Relaxed structures from a DFT study of cyclo[C(CH2CH3)(SiI)CHCHCHCH] adsorbed on Si-terminated NiSi2(111)

They can include metastable forms and reference structures, such as a clean host or a free molecule. Learned potentials proposed many of the starting structures, and made any amorphous part.

A slab (C7H9INi36Si73), relaxed in rev-vdW-DF2 with the first 54 atoms held:
126
Lattice="11.5344 0 0 -5.7672 9.9891 0 0 0 30" pbc="T T F"
Si 0 2.22 6
Si 3.845 2.22 6
Si 7.69 2.22 6
Si -1.922 5.55 6
Si 1.922 5.55 6
Si 5.767 5.55 6
Si -3.845 8.879 6
Si 0 8.879 6
Si 3.845 8.879 6
Ni 1.922 1.11 6.785
Ni 5.767 1.11 6.785
Ni 9.612 1.11 6.785
Ni 0 4.44 6.785
Ni 3.845 4.44 6.785
Ni 7.69 4.44 6.785
Ni -1.922 7.769 6.785
Ni 1.922 7.769 6.785
Ni 5.767 7.769 6.785
Si 0 0 7.57
Si 3.845 0 7.57
Si 7.69 0 7.57
Si -1.922 3.33 7.57
Si 1.922 3.33 7.57
Si 5.767 3.33 7.57
Si -3.845 6.659 7.57
Si 0 6.659 7.57
Si 3.845 6.659 7.57
Si 1.922 1.11 9.139
Si 5.767 1.11 9.139
Si 9.612 1.11 9.139
Si 0 4.44 9.139
Si 3.845 4.44 9.139
Si 7.69 4.44 9.139
Si -1.922 7.769 9.139
Si 1.922 7.769 9.139
Si 5.767 7.769 9.139
Ni 0 0 9.924
Ni 3.845 0 9.924
Ni 7.69 0 9.924
Ni -1.922 3.33 9.924
Ni 1.922 3.33 9.924
Ni 5.767 3.33 9.924
Ni -3.845 6.659 9.924
Ni 0 6.659 9.924
Ni 3.845 6.659 9.924
Si 0 2.22 10.709
Si 3.845 2.22 10.709
Si 7.69 2.22 10.709
Si -1.922 5.55 10.709
Si 1.922 5.55 10.709
Si 5.767 5.55 10.709
Si -3.845 8.879 10.709
Si 0 8.879 10.709
Si 3.845 8.879 10.709
Si -1.887 3.306 12.278
Si 1.947 3.309 12.282
Si 5.792 3.299 12.28
Si 3.882 6.645 12.269
Si -3.802 6.654 12.28
Si 0.038 6.659 12.271
Si -5.734 9.969 12.276
Si -1.903 9.972 12.281
Si 1.939 9.955 12.272
Ni 7.715 2.166 13.035
Ni 1.963 5.544 13.049
Ni -1.858 5.551 13.033
Ni 3.875 8.856 13.044
Ni 0.032 2.191 13.056
Ni 3.869 2.196 13.075
Ni 5.802 5.537 13.055
Ni -3.811 8.861 13.084
Ni 0.005 8.87 13.089
Si 7.752 4.41 13.716
Si 0.051 4.418 13.843
Si 3.879 4.42 13.799
Si 1.941 7.763 13.846
Si 1.954 1.087 13.895
Si 5.795 1.094 13.897
Si 9.647 1.077 13.854
Si -1.9 7.742 13.931
Si 5.797 7.755 13.855
Si 7.75 2.144 15.435
Si 0.036 2.176 15.443
Si -1.815 5.521 15.441
Si 2.009 5.535 15.428
Si 5.867 5.519 15.435
Si 3.889 8.865 15.421
Si 3.869 2.184 15.487
Si -3.808 8.849 15.505
Si 0.004 8.864 15.486
Ni 7.849 4.354 15.922
Ni 0.119 4.401 16.134
Ni 3.952 4.41 16.081
Ni 5.8 7.731 16.15
Ni 1.945 7.767 16.133
Ni 1.959 1.088 16.211
Ni 5.797 1.115 16.22
Ni 9.666 1.056 16.166
Ni -1.925 7.704 16.27
Si -1.839 3.305 16.871
Si 5.946 3.428 16.926
Si 0.052 6.61 16.922
Si 3.875 6.683 16.948
Si -5.73 9.935 16.928
Si -1.882 9.948 16.948
Si 1.963 9.966 16.907
Si 2.012 3.304 16.991
Si 7.63 6.446 17.001
Si 3.481 4.817 18.397
C 6.292 4.215 18.701
C 7.192 5.526 18.733
H 8.217 5.266 19.06
H 6.862 3.419 19.215
H 5.231 1.668 19.525
H 3.506 2.093 19.506
C 5.03 4.534 19.564
C 6.495 6.401 19.707
I 1.596 5.663 19.907
H 6.89 7.375 20.004
C 4.414 2.085 20.134
C 5.329 5.89 20.138
C 4.744 3.482 20.653
H 4.646 6.383 20.834
H 4.233 1.39 20.966
H 5.638 3.44 21.303
H 3.918 3.848 21.286

A slab (C7H9INi36Si73), relaxed in rev-vdW-DF2 with the first 54 atoms held:
126
Lattice="11.5344 0 0 -5.7672 9.9891 0 0 0 30" pbc="T T F"
Si 0 2.22 6
Si 3.845 2.22 6
Si 7.69 2.22 6
Si -1.922 5.55 6
Si 1.922 5.55 6
Si 5.767 5.55 6
Si -3.845 8.879 6
Si 0 8.879 6
Si 3.845 8.879 6
Ni 1.922 1.11 6.785
Ni 5.767 1.11 6.785
Ni 9.612 1.11 6.785
Ni 0 4.44 6.785
Ni 3.845 4.44 6.785
Ni 7.69 4.44 6.785
Ni -1.922 7.769 6.785
Ni 1.922 7.769 6.785
Ni 5.767 7.769 6.785
Si 0 0 7.57
Si 3.845 0 7.57
Si 7.69 0 7.57
Si -1.922 3.33 7.57
Si 1.922 3.33 7.57
Si 5.767 3.33 7.57
Si -3.845 6.659 7.57
Si 0 6.659 7.57
Si 3.845 6.659 7.57
Si 1.922 1.11 9.139
Si 5.767 1.11 9.139
Si 9.612 1.11 9.139
Si 0 4.44 9.139
Si 3.845 4.44 9.139
Si 7.69 4.44 9.139
Si -1.922 7.769 9.139
Si 1.922 7.769 9.139
Si 5.767 7.769 9.139
Ni 0 0 9.924
Ni 3.845 0 9.924
Ni 7.69 0 9.924
Ni -1.922 3.33 9.924
Ni 1.922 3.33 9.924
Ni 5.767 3.33 9.924
Ni -3.845 6.659 9.924
Ni 0 6.659 9.924
Ni 3.845 6.659 9.924
Si 0 2.22 10.709
Si 3.845 2.22 10.709
Si 7.69 2.22 10.709
Si -1.922 5.55 10.709
Si 1.922 5.55 10.709
Si 5.767 5.55 10.709
Si -3.845 8.879 10.709
Si 0 8.879 10.709
Si 3.845 8.879 10.709
Si -1.885 3.302 12.278
Si 1.953 3.304 12.276
Si 5.789 3.309 12.28
Si -3.813 6.639 12.276
Si 0.056 6.628 12.27
Si 3.869 6.657 12.283
Si -5.739 9.974 12.281
Si -1.891 9.967 12.273
Si 1.951 9.967 12.273
Ni -1.856 5.532 13.033
Ni 5.778 5.537 13.04
Ni 0.037 8.843 13.046
Ni -3.811 8.86 13.043
Ni 0.029 2.201 13.072
Ni 3.872 2.194 13.062
Ni 7.722 2.185 13.057
Ni 1.976 5.507 13.082
Ni 3.865 8.892 13.098
Si 7.729 4.428 13.734
Si 5.798 1.078 13.822
Si -1.897 7.743 13.838
Si 1.96 7.727 13.846
Si 5.795 7.757 13.846
Si 1.953 1.085 13.865
Si 9.651 1.116 13.928
Si 0.047 4.414 13.882
Si 3.901 4.396 13.906
Si 7.732 2.198 15.446
Si -1.831 5.523 15.424
Si 5.808 5.524 15.449
Si -3.79 8.845 15.418
Si 0.007 8.795 15.404
Si 0.058 2.208 15.475
Si 3.902 2.162 15.473
Si 2.024 5.468 15.473
Si 3.862 8.896 15.49
Ni 7.763 4.447 15.953
Ni 5.819 1.036 16.101
Ni 1.973 7.677 16.145
Ni 5.786 7.77 16.141
Ni 1.963 1.065 16.169
Ni 3.97 4.347 16.24
Ni 0.075 4.402 16.205
Ni -1.886 7.73 16.157
Ni 9.659 1.194 16.292
Si -3.815 6.61 16.824
Si 2.001 3.286 16.937
Si 0.033 6.623 16.906
Si 3.915 6.592 16.929
Si 1.839 9.819 16.893
Si -5.7 9.96 16.901
Si -1.859 9.956 16.913
Si 5.998 3.246 16.99
Si -1.929 3.456 17.06
Si 8.788 1.019 18.406
C 6.666 3.253 18.881
C 9.065 3.687 19
C 6.955 4.673 19.245
C 8.032 2.559 19.297
C 8.286 4.923 19.287
H 5.814 2.826 19.433
H 6.169 5.419 19.385
H -2.791 5.889 19.506
H -1.537 3.585 19.582
I 4.483 9.693 19.994
H 7.189 0.213 20.697
C 7.934 2.273 20.821
H 5.913 1.424 20.937
C 6.95 1.165 21.198
H 8.937 2.016 21.197
H 7.647 3.212 21.322
H 6.978 0.981 22.281

A slab (C7H9INi36Si73), relaxed in rev-vdW-DF2 with the first 54 atoms held:
126
Lattice="11.5344 0 0 -5.7672 9.9891 0 0 0 30" pbc="T T F"
Si 0 2.22 6
Si 3.845 2.22 6
Si 7.69 2.22 6
Si -1.922 5.55 6
Si 1.922 5.55 6
Si 5.767 5.55 6
Si -3.845 8.879 6
Si 0 8.879 6
Si 3.845 8.879 6
Ni 1.922 1.11 6.785
Ni 5.767 1.11 6.785
Ni 9.612 1.11 6.785
Ni 0 4.44 6.785
Ni 3.845 4.44 6.785
Ni 7.69 4.44 6.785
Ni -1.922 7.769 6.785
Ni 1.922 7.769 6.785
Ni 5.767 7.769 6.785
Si 0 0 7.57
Si 3.845 0 7.57
Si 7.69 0 7.57
Si -1.922 3.33 7.57
Si 1.922 3.33 7.57
Si 5.767 3.33 7.57
Si -3.845 6.659 7.57
Si 0 6.659 7.57
Si 3.845 6.659 7.57
Si 1.922 1.11 9.139
Si 5.767 1.11 9.139
Si 9.612 1.11 9.139
Si 0 4.44 9.139
Si 3.845 4.44 9.139
Si 7.69 4.44 9.139
Si -1.922 7.769 9.139
Si 1.922 7.769 9.139
Si 5.767 7.769 9.139
Ni 0 0 9.924
Ni 3.845 0 9.924
Ni 7.69 0 9.924
Ni -1.922 3.33 9.924
Ni 1.922 3.33 9.924
Ni 5.767 3.33 9.924
Ni -3.845 6.659 9.924
Ni 0 6.659 9.924
Ni 3.845 6.659 9.924
Si 0 2.22 10.709
Si 3.845 2.22 10.709
Si 7.69 2.22 10.709
Si -1.922 5.55 10.709
Si 1.922 5.55 10.709
Si 5.767 5.55 10.709
Si -3.845 8.879 10.709
Si 0 8.879 10.709
Si 3.845 8.879 10.709
Si -1.885 3.329 12.271
Si 1.959 3.316 12.269
Si 5.812 3.326 12.28
Si -3.825 6.641 12.281
Si 0.016 6.625 12.273
Si 3.879 6.64 12.276
Si -5.744 9.968 12.281
Si -1.897 9.958 12.28
Si 1.958 9.965 12.279
Ni 0.04 2.215 13.047
Ni 7.755 2.221 13.034
Ni 1.953 5.526 13.044
Ni 0.024 8.826 13.037
Ni 3.881 2.208 13.053
Ni -1.919 5.537 13.091
Ni 5.802 5.531 13.085
Ni -3.821 8.855 13.073
Ni 3.876 8.85 13.056
Si 5.83 1.081 13.713
Si 1.957 1.091 13.79
Si 9.664 1.088 13.846
Si 0.019 4.433 13.846
Si 3.876 4.426 13.857
Si 7.711 4.411 13.937
Si -1.895 7.75 13.894
Si 1.958 7.736 13.853
Si 5.799 7.745 13.895
Si 0.087 2.204 15.427
Si 3.948 2.193 15.43
Si 7.799 2.191 15.444
Si 1.967 5.535 15.421
Si 0.059 8.802 15.436
Si 3.881 8.835 15.444
Si -1.921 5.528 15.488
Si 5.807 5.518 15.509
Si -3.822 8.84 15.482
Ni 5.928 1.026 15.918
Ni 2.031 1.08 16.066
Ni 9.735 1.069 16.138
Ni 0.024 4.434 16.133
Ni 3.879 4.403 16.153
Ni 1.975 7.715 16.165
Ni 5.804 7.746 16.211
Ni -1.895 7.767 16.215
Ni 7.685 4.371 16.279
Si 4.018 0.084 16.893
Si -1.87 3.278 16.925
Si 1.959 3.351 16.944
Si 0.041 6.633 16.906
Si 3.882 6.607 16.928
Si 2.007 9.964 16.872
Si 5.697 3.113 17.018
Si -3.805 6.622 16.959
Si -5.669 9.96 16.994
Si 1.572 1.482 18.385
C 4.374 0.84 18.666
C 5.258 2.157 18.735
H 6.287 1.894 19.046
H 4.959 0.037 19.148
C 3.112 1.108 19.538
C 4.564 2.976 19.762
I -0.296 2.348 19.908
H -3.16 9.018 19.875
H 4.949 3.942 20.096
C 3.422 2.418 20.204
C -3.006 9.927 20.484
H 2.753 2.867 20.942
H 1.793 0.15 20.97
H -0.977 9.395 21.139
C -1.956 9.662 21.565
H 3.956 0.557 22.202
H -2.273 8.828 22.206
